Relaxed structures from a DFT study of an adlayer of iPr-amd on Co/Si-terminated CoSi(100)

They can include metastable forms and reference structures, such as a clean host or a free molecule. Learned potentials proposed many of the starting structures, and made any amorphous part.

A slab (C24Co64H51N6Si64), relaxed in rev-vdW-DF2 with the first 64 atoms held:
209
Lattice="12.4992 0 0 0 12.4992 0 0 0 25" pbc="T T F"
Co 0 2.219 6
Co 6.25 2.219 6
Co 3.125 5.344 6
Co 9.374 5.344 6
Co 0 8.469 6
Co 6.25 8.469 6
Co 3.125 11.594 6
Co 9.374 11.594 6
Si 0.983 0 6.055
Si 7.232 0 6.055
Si 4.107 3.125 6.055
Si 10.357 3.125 6.055
Si 0.983 6.25 6.055
Si 7.232 6.25 6.055
Si 4.107 9.374 6.055
Si 10.357 9.374 6.055
Si 4.687 0.58 6.874
Si 10.937 0.58 6.874
Co 2.468 1.562 6.929
Co 8.718 1.562 6.929
Si 1.562 3.704 6.874
Si 7.812 3.704 6.874
Co 5.593 4.687 6.929
Co 11.842 4.687 6.929
Si 4.687 6.829 6.874
Si 10.937 6.829 6.874
Co 2.468 7.812 6.929
Co 8.718 7.812 6.929
Si 1.562 9.954 6.874
Si 7.812 9.954 6.874
Co 5.593 10.937 6.929
Co 11.842 10.937 6.929
Co 4.687 2.468 8.21
Co 10.937 2.468 8.21
Co 1.562 5.593 8.21
Co 7.812 5.593 8.21
Co 4.687 8.718 8.21
Co 10.937 8.718 8.21
Co 1.562 11.842 8.21
Co 7.812 11.842 8.21
Si 0.58 1.562 8.264
Si 6.829 1.562 8.264
Si 3.704 4.687 8.264
Si 9.954 4.687 8.264
Si 0.58 7.812 8.264
Si 6.829 7.812 8.264
Si 3.704 10.937 8.264
Si 9.954 10.937 8.264
Co 5.344 0 9.139
Co 11.594 0 9.139
Si 3.125 0.983 9.084
Si 9.374 0.983 9.084
Co 2.219 3.125 9.139
Co 8.469 3.125 9.139
Si 0 4.107 9.084
Si 6.25 4.107 9.084
Co 5.344 6.25 9.139
Co 11.594 6.25 9.139
Si 3.125 7.232 9.084
Si 9.374 7.232 9.084
Co 2.219 9.374 9.139
Co 8.469 9.374 9.139
Si 0 10.357 9.084
Si 6.25 10.357 9.084
Co 0.009 2.216 10.434
Co 6.278 2.208 10.418
Co 3.135 5.33 10.413
Co 9.392 5.346 10.427
Co 0.005 8.482 10.426
Co 6.273 8.471 10.417
Co 3.132 11.604 10.421
Co 9.391 11.598 10.438
Si 0.974 0.011 10.494
Si 4.112 3.116 10.47
Si 10.364 3.1 10.515
Si 0.977 6.241 10.477
Si 7.24 6.255 10.482
Si 4.112 9.373 10.474
Si 10.355 9.393 10.498
Si 7.243 12.482 10.514
Si 4.708 0.564 11.282
Co 8.752 1.513 11.349
Co 2.471 1.56 11.342
Si 1.573 3.674 11.325
Si 7.833 3.694 11.286
Co 11.864 4.633 11.341
Co 5.619 4.655 11.28
Si 4.688 6.81 11.277
Si 10.956 6.829 11.283
Co 2.469 7.784 11.281
Co 8.719 7.83 11.329
Si 1.566 9.95 11.289
Co 5.622 10.888 11.319
Si 10.951 0.562 11.365
Si 7.825 9.944 11.351
Co 11.835 10.945 11.361
Co 4.755 2.48 12.563
Co 1.581 5.593 12.565
Co 7.848 5.63 12.602
Co 4.722 8.707 12.556
Co 10.967 8.748 12.62
Co 7.842 11.826 12.648
Co 1.6 11.863 12.601
Co 10.992 2.467 12.654
Si 3.713 4.659 12.747
Si 6.875 1.533 12.831
Si 9.985 4.653 12.818
Si 6.828 7.794 12.812
Si 3.73 10.928 12.76
Si 0.596 1.54 12.875
Si 0.611 7.789 12.858
Si 9.936 10.891 12.896
Co 11.582 6.193 13.35
Si 3.245 0.91 13.442
Co 8.465 3.096 13.367
Si 6.358 4.059 13.408
Co 5.313 6.173 13.381
Si 3.189 7.167 13.418
Si 9.466 7.154 13.403
Co 2.225 9.32 13.374
Co 5.341 12.451 13.364
Co 2.308 3.024 13.534
Si 0.11 10.276 13.454
Si 0.203 4.038 13.639
Co 8.415 9.23 13.64
Si 6.288 10.287 13.628
Co 11.598 12.373 13.605
Si 9.478 0.923 13.662
H 3.897 10.001 14.963
H 4.515 3.182 15.112
H 11.178 5.484 15.181
H 7.36 1.249 15.298
N 2.537 3.56 15.399
N 5.875 9.818 15.385
H 1.053 12.271 15.401
N 11.548 0.125 15.537
N 9.347 0.849 15.507
N 0.362 4.343 15.457
N 8.079 9.148 15.569
H 10.016 8.51 15.664
H 4.225 5.592 15.883
C 4.494 9.964 15.897
H 8.32 3.346 16.03
C 3.9 3.441 15.989
H 4.686 12.1 15.953
C 1.55 4.115 16.078
C 11.823 5.205 16.062
H 0.767 6.838 16.132
C 6.902 9.374 16.145
C 10.481 0.555 16.199
C 8.059 1.197 16.154
H 8.739 6.556 16.212
H 12.482 10.174 16.23
C 0.335 12.329 16.234
H 4.296 7.821 16.272
H 3.721 1.348 16.438
H 10.619 3.471 16.409
H 11.603 7.335 16.416
C 9.21 8.662 16.398
C 4.508 4.744 16.528
H 5.607 4.662 16.487
H 2.807 8.76 16.471
H 7.506 11.645 16.468
C 12.33 6.543 16.632
C 4.246 11.303 16.573
H 3.164 11.488 16.63
H 0.692 1.916 16.727
C 3.895 8.77 16.655
C 8.026 2.592 16.78
H 10.046 10.604 16.776
C 4.074 2.258 16.934
C 0.354 10.957 16.91
C 7.476 0.087 17.029
C 10.902 4.38 16.957
C 8.938 7.287 17.014
H 7 2.829 17.096
H 6.425 0.325 17.242
H 1.963 0.792 17.235
C 0.879 0.923 17.157
H 5.144 2.127 17.152
H 9.985 4.923 17.211
H 1.387 10.696 17.184
C 9.784 9.709 17.355
C 1.704 4.495 17.533
H 4.231 4.977 17.566
H 2.089 5.518 17.642
H 9.822 6.96 17.576
C 6.638 9.177 17.621
H 4.657 11.379 17.592
C 10.512 0.768 17.695
H 8.678 2.701 17.657
H 12.494 6.521 17.719
H 8.088 7.26 17.703
H 4.047 8.814 17.743
H 6.136 8.215 17.794
H 10.705 9.308 17.803
H 12.256 10.93 17.831
H 11.034 1.706 17.927
H 3.553 2.357 17.897
H 11.386 4.08 17.9
H 2.397 3.818 18.035
H 5.982 9.969 17.996
H 7.976 12.431 17.994
H 9.514 0.84 18.118
H 0.747 4.439 18.058
H 0.481 0.887 18.179
H 7.547 9.187 18.216
H 9.124 10.017 18.177
H 11.037 12.452 18.203

A slab (C24Co64H51N6Si64), relaxed in rev-vdW-DF2 with the first 64 atoms held:
209
Lattice="12.4992 0 0 0 12.4992 0 0 0 25" pbc="T T F"
Co 0 2.219 6
Co 6.25 2.219 6
Co 3.125 5.344 6
Co 9.374 5.344 6
Co 0 8.469 6
Co 6.25 8.469 6
Co 3.125 11.594 6
Co 9.374 11.594 6
Si 0.983 0 6.055
Si 7.232 0 6.055
Si 4.107 3.125 6.055
Si 10.357 3.125 6.055
Si 0.983 6.25 6.055
Si 7.232 6.25 6.055
Si 4.107 9.374 6.055
Si 10.357 9.374 6.055
Si 4.687 0.58 6.874
Si 10.937 0.58 6.874
Co 2.468 1.562 6.929
Co 8.718 1.562 6.929
Si 1.562 3.704 6.874
Si 7.812 3.704 6.874
Co 5.593 4.687 6.929
Co 11.842 4.687 6.929
Si 4.687 6.829 6.874
Si 10.937 6.829 6.874
Co 2.468 7.812 6.929
Co 8.718 7.812 6.929
Si 1.562 9.954 6.874
Si 7.812 9.954 6.874
Co 5.593 10.937 6.929
Co 11.842 10.937 6.929
Co 4.687 2.468 8.21
Co 10.937 2.468 8.21
Co 1.562 5.593 8.21
Co 7.812 5.593 8.21
Co 4.687 8.718 8.21
Co 10.937 8.718 8.21
Co 1.562 11.842 8.21
Co 7.812 11.842 8.21
Si 0.58 1.562 8.264
Si 6.829 1.562 8.264
Si 3.704 4.687 8.264
Si 9.954 4.687 8.264
Si 0.58 7.812 8.264
Si 6.829 7.812 8.264
Si 3.704 10.937 8.264
Si 9.954 10.937 8.264
Co 5.344 0 9.139
Co 11.594 0 9.139
Si 3.125 0.983 9.084
Si 9.374 0.983 9.084
Co 2.219 3.125 9.139
Co 8.469 3.125 9.139
Si 0 4.107 9.084
Si 6.25 4.107 9.084
Co 5.344 6.25 9.139
Co 11.594 6.25 9.139
Si 3.125 7.232 9.084
Si 9.374 7.232 9.084
Co 2.219 9.374 9.139
Co 8.469 9.374 9.139
Si 0 10.357 9.084
Si 6.25 10.357 9.084
Co 0.016 2.222 10.433
Co 6.267 2.224 10.433
Co 3.136 5.326 10.421
Co 9.379 5.339 10.422
Co 0.009 8.467 10.416
Co 6.262 8.47 10.42
Co 3.142 11.602 10.427
Co 9.387 11.598 10.43
Si 0.989 0.004 10.489
Si 4.116 3.127 10.504
Si 10.361 3.123 10.499
Si 0.98 6.235 10.487
Si 7.227 6.241 10.497
Si 4.113 9.372 10.485
Si 10.354 9.379 10.48
Si 7.234 12.49 10.498
Si 4.716 0.584 11.28
Si 10.961 0.575 11.285
Co 2.483 1.569 11.329
Co 8.727 1.562 11.325
Si 1.581 3.679 11.342
Si 7.83 3.682 11.345
Co 11.854 4.637 11.337
Si 4.679 6.821 11.274
Si 10.928 6.83 11.257
Co 2.473 7.789 11.285
Co 8.706 7.822 11.332
Si 1.567 9.946 11.295
Si 7.825 9.937 11.338
Co 5.622 10.888 11.328
Co 11.863 10.902 11.301
Co 5.607 4.642 11.351
Co 4.766 2.505 12.648
Co 11.01 2.485 12.637
Co 1.589 5.58 12.591
Co 7.829 5.582 12.607
Co 4.733 8.74 12.595
Co 10.977 8.741 12.588
Co 7.827 11.829 12.618
Co 1.602 11.864 12.606
Si 0.6 1.538 12.836
Si 9.94 4.614 12.84
Si 0.61 7.793 12.836
Si 6.848 7.803 12.849
Si 3.733 10.911 12.79
Si 9.958 10.871 12.813
Si 6.864 1.545 12.854
Si 3.684 4.614 12.857
Co 5.302 6.213 13.332
Co 11.561 6.217 13.294
Co 5.354 12.446 13.348
Si 3.261 0.893 13.394
Si 9.486 0.862 13.381
Si 9.448 7.143 13.413
Si 3.187 7.183 13.419
Co 2.211 9.32 13.4
Co 11.59 12.417 13.38
Si 0.104 10.296 13.455
Co 2.196 2.941 13.644
Co 8.48 2.943 13.612
Si 0.122 4.109 13.603
Si 6.392 4.093 13.631
Co 8.492 9.256 13.599
Si 6.358 10.269 13.623
H 11.768 6.204 15.005
H 5.375 6.004 15.106
H 4.152 10.182 15.13
N 0.114 4.346 15.435
N 6.153 10.02 15.446
N 6.374 4.222 15.479
H 10.356 8.89 15.543
N 8.41 9.507 15.549
H 2.882 1.04 15.639
H 9.457 1.165 15.57
N 1.793 2.782 15.602
N 8.19 2.791 15.567
H 10.364 11.388 15.648
H 0.576 0.409 15.866
H 10.037 4.581 15.944
C 11.96 5.576 15.927
H 4.89 12.369 15.917
H 7.602 12.429 15.92
C 5.71 5.428 16.02
C 4.805 10.21 16.023
H 7.617 6.43 16.128
C 7.267 3.506 16.202
C 0.914 3.579 16.203
H 3.745 4.528 16.151
C 7.281 9.811 16.178
C 8.829 1.673 16.322
H 1.399 6.478 16.306
H 4.308 8.13 16.29
C 9.711 9.398 16.278
C 2.297 1.612 16.377
H 9.991 6.283 16.422
C 10.569 5.356 16.513
H 0.024 7.556 16.582
C 10.362 10.756 16.55
C 4.571 11.585 16.629
C 7.779 0.635 16.748
C 6.68 6.388 16.704
C 0.377 6.521 16.713
H 6.249 7.394 16.704
C 1.157 0.66 16.77
C 4.392 5.184 16.753
H 3.492 11.699 16.796
H 10.66 2.656 16.913
H 3.872 6.144 16.892
C 4.271 9.059 16.876
H 11.412 10.604 16.851
H 6.806 1.083 16.985
H 4.253 2.298 17.002
H 3.21 9.26 17.099
H 1.563 12.218 17.174
C 9.87 2.055 17.383
H 9.857 11.3 17.362
H 0.459 1.063 17.517
C 3.319 1.956 17.473
H 9.032 7.704 17.52
H 8.113 0.069 17.628
H 10.589 5.075 17.578
C 9.742 8.539 17.559
H 5.081 11.766 17.586
H 10.336 1.127 17.749
C 7.189 3.562 17.713
C 0.779 3.7 17.707
H 4.524 4.734 17.748
H 6.9 6.113 17.746
H 10.75 8.118 17.672
C 7.203 9.927 17.683
H 0.403 6.307 17.791
H 4.793 8.909 17.831
H 6.219 3.934 18.049
H 12.293 4.089 17.98
H 6.317 10.478 17.996
H 3.546 1.058 18.064
H 7.971 4.23 18.105
H 1.541 4.393 18.094
H 8.077 10.451 18.078
H 7.344 2.579 18.165
H 0.916 2.746 18.217
H 2.991 2.735 18.168
H 7.169 8.934 18.153
H 9.481 2.602 18.252
H 9.539 9.12 18.468

A slab (C32Co64H68N8Si64), relaxed in rev-vdW-DF2 with the first 64 atoms held:
236
Lattice="12.4992 0 0 0 12.4992 0 0 0 25" pbc="T T F"
Co 0 2.219 6
Co 6.25 2.219 6
Co 3.125 5.344 6
Co 9.374 5.344 6
Co 0 8.469 6
Co 6.25 8.469 6
Co 3.125 11.594 6
Co 9.374 11.594 6
Si 0.983 0 6.055
Si 7.232 0 6.055
Si 4.107 3.125 6.055
Si 10.357 3.125 6.055
Si 0.983 6.25 6.055
Si 7.232 6.25 6.055
Si 4.107 9.374 6.055
Si 10.357 9.374 6.055
Si 4.687 0.58 6.874
Si 10.937 0.58 6.874
Co 2.468 1.562 6.929
Co 8.718 1.562 6.929
Si 1.562 3.704 6.874
Si 7.812 3.704 6.874
Co 5.593 4.687 6.929
Co 11.842 4.687 6.929
Si 4.687 6.829 6.874
Si 10.937 6.829 6.874
Co 2.468 7.812 6.929
Co 8.718 7.812 6.929
Si 1.562 9.954 6.874
Si 7.812 9.954 6.874
Co 5.593 10.937 6.929
Co 11.842 10.937 6.929
Co 4.687 2.468 8.21
Co 10.937 2.468 8.21
Co 1.562 5.593 8.21
Co 7.812 5.593 8.21
Co 4.687 8.718 8.21
Co 10.937 8.718 8.21
Co 1.562 11.842 8.21
Co 7.812 11.842 8.21
Si 0.58 1.562 8.264
Si 6.829 1.562 8.264
Si 3.704 4.687 8.264
Si 9.954 4.687 8.264
Si 0.58 7.812 8.264
Si 6.829 7.812 8.264
Si 3.704 10.937 8.264
Si 9.954 10.937 8.264
Co 5.344 0 9.139
Co 11.594 0 9.139
Si 3.125 0.983 9.084
Si 9.374 0.983 9.084
Co 2.219 3.125 9.139
Co 8.469 3.125 9.139
Si 0 4.107 9.084
Si 6.25 4.107 9.084
Co 5.344 6.25 9.139
Co 11.594 6.25 9.139
Si 3.125 7.232 9.084
Si 9.374 7.232 9.084
Co 2.219 9.374 9.139
Co 8.469 9.374 9.139
Si 0 10.357 9.084
Si 6.25 10.357 9.084
Co 0.024 2.223 10.419
Co 6.259 2.216 10.43
Co 3.148 5.348 10.419
Co 9.384 5.341 10.43
Co 0.009 8.466 10.43
Co 6.273 8.473 10.419
Co 3.134 11.591 10.43
Co 9.398 11.598 10.419
Si 7.229 0.013 10.469
Si 4.119 3.101 10.509
Si 10.353 3.138 10.469
Si 7.244 6.226 10.509
Si 0.979 6.262 10.469
Si 4.104 9.387 10.469
Si 10.368 9.351 10.509
Si 0.994 12.476 10.509
Si 10.971 0.574 11.266
Co 2.496 1.517 11.334
Co 8.706 1.57 11.311
Si 1.597 3.699 11.266
Co 5.62 4.642 11.334
Co 11.831 4.695 11.311
Si 4.721 6.824 11.266
Co 2.456 7.82 11.311
Co 8.745 7.767 11.334
Si 7.846 9.949 11.266
Co 5.581 10.944 11.311
Co 11.87 10.892 11.334
Si 4.686 0.55 11.36
Si 7.811 3.675 11.36
Si 10.935 6.8 11.36
Si 1.561 9.925 11.36
Co 4.721 2.44 12.641
Co 10.975 2.498 12.56
Co 1.6 5.623 12.561
Co 7.845 5.565 12.641
Co 4.725 8.748 12.561
Co 10.97 8.69 12.641
Co 1.596 11.814 12.641
Co 7.85 11.872 12.561
Si 0.632 1.534 12.796
Si 3.757 4.659 12.796
Si 6.882 7.784 12.796
Si 10.007 10.908 12.795
Si 6.793 1.497 12.852
Si 9.918 4.622 12.852
Si 0.543 7.746 12.852
Si 3.668 10.871 12.852
Si 9.492 0.898 13.336
Si 0.117 4.023 13.335
Si 3.242 7.147 13.336
Si 6.366 10.272 13.335
Co 2.226 3.095 13.367
Co 5.351 6.22 13.367
Co 8.476 9.345 13.367
Co 11.6 12.47 13.367
Co 8.437 2.925 13.628
Co 11.561 6.049 13.628
Co 2.187 9.174 13.628
Co 5.311 12.299 13.628
Si 3.199 0.913 13.677
Si 6.324 4.038 13.677
Si 9.449 7.162 13.676
Si 0.074 10.287 13.676
H 11.682 0.657 15.091
H 2.31 3.782 15.091
H 5.433 6.906 15.091
H 8.555 10.032 15.089
H 8.11 0.256 15.175
H 11.242 3.376 15.175
H 1.862 6.504 15.176
H 4.99 9.627 15.175
N 3.121 0.927 15.583
H 1.269 1.797 15.601
N 8.287 2.925 15.597
N 6.247 4.052 15.583
H 4.394 4.921 15.602
N 11.411 6.05 15.597
N 9.371 7.176 15.583
H 7.518 8.046 15.601
N 2.037 9.175 15.597
N 12.495 10.301 15.583
H 10.643 11.171 15.601
N 5.162 12.3 15.597
H 9.979 1.754 15.831
H 0.605 4.88 15.831
H 3.729 8.004 15.831
H 6.854 11.13 15.831
H 0.649 0.146 15.982
C 12.061 0.167 16.029
C 2.686 3.292 16.03
H 3.774 3.271 15.985
C 5.811 6.417 16.031
H 6.898 6.397 15.985
C 8.936 9.542 16.027
H 10.023 9.521 15.979
C 4.24 0.52 16.232
C 8.204 0.603 16.214
C 2.174 1.88 16.216
C 7.366 3.645 16.232
C 11.331 3.726 16.212
C 5.299 5.004 16.216
C 10.489 6.769 16.231
C 1.955 6.852 16.214
C 8.424 8.129 16.215
C 1.115 9.894 16.232
C 5.08 9.977 16.213
C 11.548 11.254 16.215
C 9.027 1.866 16.361
C 12.152 4.991 16.361
C 2.777 8.116 16.362
C 5.902 11.241 16.361
H 10.311 3.948 16.544
H 4.061 10.199 16.546
H 7.187 0.825 16.552
H 0.937 7.074 16.551
H 11.726 0.838 16.831
H 11.747 2.913 16.821
H 2.35 3.963 16.831
H 2.373 6.037 16.82
H 5.474 7.088 16.832
H 5.496 9.163 16.82
H 8.601 10.214 16.829
H 8.622 12.287 16.819
C 4.505 1.038 17.631
C 7.632 4.164 17.63
C 10.755 7.288 17.63
C 1.38 10.412 17.631
C 1.754 1.624 17.683
H 4.115 2.051 17.71
C 4.88 4.748 17.684
H 7.242 5.177 17.709
C 8.005 7.875 17.682
H 10.367 8.302 17.708
C 11.128 10.999 17.682
H 0.991 11.425 17.709
H 5.58 1.101 17.801
H 0.702 1.913 17.805
H 8.707 4.227 17.8
H 3.828 5.036 17.807
H 11.83 7.35 17.8
H 6.952 8.164 17.805
H 2.455 10.475 17.801
H 10.076 11.287 17.805
C 9.343 1.942 17.88
C 12.467 5.066 17.88
C 3.094 8.192 17.88
C 6.218 11.316 17.88
H 1.844 0.574 17.977
H 4.972 3.698 17.977
H 8.095 6.825 17.977
H 11.218 9.948 17.977
H 9.959 1.057 18.099
H 0.584 4.182 18.099
H 3.71 7.307 18.099
H 6.835 10.432 18.098
H 9.914 2.811 18.218
H 0.537 5.936 18.218
H 3.663 9.061 18.218
H 6.787 12.185 18.218
H 4.051 0.446 18.437
H 2.327 2.224 18.401
H 7.179 3.572 18.437
H 5.453 5.348 18.402
H 10.301 6.697 18.437
H 8.577 8.476 18.4
H 0.926 9.82 18.437
H 11.7 11.599 18.401
H 8.438 1.849 18.495
H 11.561 4.972 18.495
H 2.188 8.098 18.496
H 5.313 11.221 18.495

A slab (C32Co64H68N8Si64), relaxed in rev-vdW-DF2 with the first 64 atoms held:
236
Lattice="12.4992 0 0 0 12.4992 0 0 0 25" pbc="T T F"
Co 0 2.219 6
Co 6.25 2.219 6
Co 3.125 5.344 6
Co 9.374 5.344 6
Co 0 8.469 6
Co 6.25 8.469 6
Co 3.125 11.594 6
Co 9.374 11.594 6
Si 0.983 0 6.055
Si 7.232 0 6.055
Si 4.107 3.125 6.055
Si 10.357 3.125 6.055
Si 0.983 6.25 6.055
Si 7.232 6.25 6.055
Si 4.107 9.374 6.055
Si 10.357 9.374 6.055
Si 4.687 0.58 6.874
Si 10.937 0.58 6.874
Co 2.468 1.562 6.929
Co 8.718 1.562 6.929
Si 1.562 3.704 6.874
Si 7.812 3.704 6.874
Co 5.593 4.687 6.929
Co 11.842 4.687 6.929
Si 4.687 6.829 6.874
Si 10.937 6.829 6.874
Co 2.468 7.812 6.929
Co 8.718 7.812 6.929
Si 1.562 9.954 6.874
Si 7.812 9.954 6.874
Co 5.593 10.937 6.929
Co 11.842 10.937 6.929
Co 4.687 2.468 8.21
Co 10.937 2.468 8.21
Co 1.562 5.593 8.21
Co 7.812 5.593 8.21
Co 4.687 8.718 8.21
Co 10.937 8.718 8.21
Co 1.562 11.842 8.21
Co 7.812 11.842 8.21
Si 0.58 1.562 8.264
Si 6.829 1.562 8.264
Si 3.704 4.687 8.264
Si 9.954 4.687 8.264
Si 0.58 7.812 8.264
Si 6.829 7.812 8.264
Si 3.704 10.937 8.264
Si 9.954 10.937 8.264
Co 5.344 0 9.139
Co 11.594 0 9.139
Si 3.125 0.983 9.084
Si 9.374 0.983 9.084
Co 2.219 3.125 9.139
Co 8.469 3.125 9.139
Si 0 4.107 9.084
Si 6.25 4.107 9.084
Co 5.344 6.25 9.139
Co 11.594 6.25 9.139
Si 3.125 7.232 9.084
Si 9.374 7.232 9.084
Co 2.219 9.374 9.139
Co 8.469 9.374 9.139
Si 0 10.357 9.084
Si 6.25 10.357 9.084
Co 0.027 2.23 10.416
Co 6.255 2.212 10.423
Co 3.147 5.349 10.423
Co 9.391 5.35 10.428
Co 0.016 8.474 10.438
Co 6.27 8.469 10.42
Co 3.132 11.585 10.434
Co 9.397 11.593 10.411
Si 7.224 0.006 10.457
Si 4.116 3.101 10.502
Si 10.356 3.147 10.458
Si 7.245 6.23 10.506
Si 0.982 6.267 10.477
Si 4.098 9.38 10.476
Si 10.376 9.353 10.511
Si 0.998 12.477 10.505
Si 10.969 0.584 11.25
Co 8.692 1.579 11.279
Si 1.608 3.698 11.278
Si 7.81 3.678 11.345
Co 5.616 4.634 11.337
Co 11.826 4.706 11.312
Si 4.716 6.821 11.27
Co 2.451 7.822 11.337
Co 8.751 7.769 11.347
Si 7.852 9.94 11.264
Co 5.577 10.933 11.31
Co 11.869 10.909 11.35
Si 4.679 0.53 11.364
Co 2.49 1.522 11.35
Si 10.945 6.807 11.365
Si 1.555 9.917 11.386
Co 10.965 2.502 12.546
Co 7.842 11.862 12.543
Co 4.716 2.418 12.617
Co 1.599 5.611 12.572
Co 7.858 5.554 12.622
Co 4.721 8.738 12.573
Co 10.993 8.691 12.645
Co 1.605 11.81 12.641
Si 0.619 1.539 12.774
Si 6.781 1.472 12.835
Si 3.745 4.655 12.81
Si 6.888 7.774 12.797
Si 10.001 10.903 12.774
Si 9.923 4.615 12.868
Si 0.549 7.733 12.893
Si 3.654 10.837 12.874
Si 9.441 0.907 13.271
Si 0.095 4.022 13.32
Si 6.371 10.252 13.319
Co 2.224 3.065 13.42
Co 5.366 6.207 13.356
Si 3.248 7.142 13.365
Co 8.489 9.335 13.389
Co 11.569 12.489 13.375
Co 8.432 2.923 13.62
Si 6.329 4.035 13.628
Co 5.324 12.253 13.649
Si 3.234 0.931 13.702
Co 11.576 6.042 13.666
Si 9.479 7.17 13.669
Co 2.156 9.133 13.745
Si 0.091 10.4 13.714
H 10.987 0.315 14.918
H 1.765 3.328 15.037
H 8.337 9.91 15.033
H 5.699 6.67 15.091
H 0.336 0.315 15.286
H 11.965 3.038 15.323
H 5.688 8.875 15.309
N 6.057 3.758 15.448
H 2.393 6.054 15.36
H 3.597 3.154 15.453
N 9.268 6.989 15.527
H 10.029 9.349 15.512
H 9.187 12.119 15.484
H 7.522 0.135 15.576
N 3.112 0.753 15.566
N 8.07 2.615 15.562
N 11.257 5.798 15.642
N 12.45 10.403 15.584
N 4.957 11.853 15.603
C 11.824 0.201 15.688
H 7.434 7.941 15.747
H 9.886 1.787 15.807
C 2.567 3.075 15.816
H 4.333 4.864 15.78
N 1.548 8.738 15.812
C 8.979 9.389 15.818
H 0.647 5.098 15.899
H 7.13 5.926 15.875
H 3.79 7.03 15.92
H 4.118 9.367 15.87
H 6.71 10.852 15.878
C 6.056 6.105 15.999
C 8.484 0.188 16.103
C 6.892 2.897 16.087
C 5.183 9.384 16.139
C 5.33 4.788 16.223
C 10.105 6.155 16.198
C 2.828 6.596 16.214
C 8.43 8.014 16.2
C 0.435 9.317 16.225
C 3.821 12.25 16.15
H 1.257 1.46 16.298
C 8.923 1.65 16.302
C 11.851 3.456 16.334
C 5.72 10.81 16.346
H 11.609 1.041 16.356
C 2.323 1.691 16.4
C 12.195 4.935 16.422
C 11.707 11.382 16.4
H 10.647 11.095 16.458
H 10.809 3.293 16.612
H 2.383 3.87 16.551
C 1.898 7.637 16.749
H 8.876 10.102 16.652
H 5.878 6.807 16.825
H 11.646 7.791 16.857
H 12.489 2.886 17.024
H 3.007 5.867 17.017
H 0.973 7.102 16.968
H 5.341 8.785 17.048
H 5.252 2.03 17.105
H 8.405 12.166 17.07
H 6.726 1.091 17.198
C 6.332 2.104 17.245
H 3.396 10.453 17.229
H 2.092 11.621 17.207
C 12.022 8.729 17.29
C 3.175 11.517 17.302
H 8.55 5.376 17.445
C 9.631 5.549 17.503
H 11.156 9.369 17.468
C 5.182 4.62 17.742
H 10.104 4.585 17.659
C 8.237 7.995 17.723
C 9.152 1.945 17.804
C 2.611 1.747 17.914
C 12.448 5.258 17.925
C 5.949 11.102 17.852
C 12.197 11.611 17.854
H 0.421 12.435 17.896
H 9.035 3.009 18.042
H 3.541 8.36 18.008
H 7.584 8.845 17.96
H 10.178 1.648 18.078
H 3.684 1.728 18.146
H 4.584 3.758 18.052
H 1.02 5.106 18.138
H 4.68 5.522 18.12
H 7.746 7.099 18.113
C 2.467 8.147 18.092
H 6.977 10.823 18.127
H 5.824 12.162 18.099
H 6.547 2.505 18.243
H 6.162 4.576 18.24
H 12.194 6.281 18.219
H 2.203 2.693 18.299
H 9.182 8.154 18.263
H 12.489 8.506 18.256
H 0.153 10.742 18.34
H 3.483 11.855 18.298
H 9.845 6.16 18.388
H 2.133 0.943 18.483
H 8.475 1.38 18.457
H 1.972 9.058 18.453
H 5.277 10.525 18.502
H 11.331 11.914 18.465
H 11.897 4.58 18.592
H 2.347 7.366 18.861
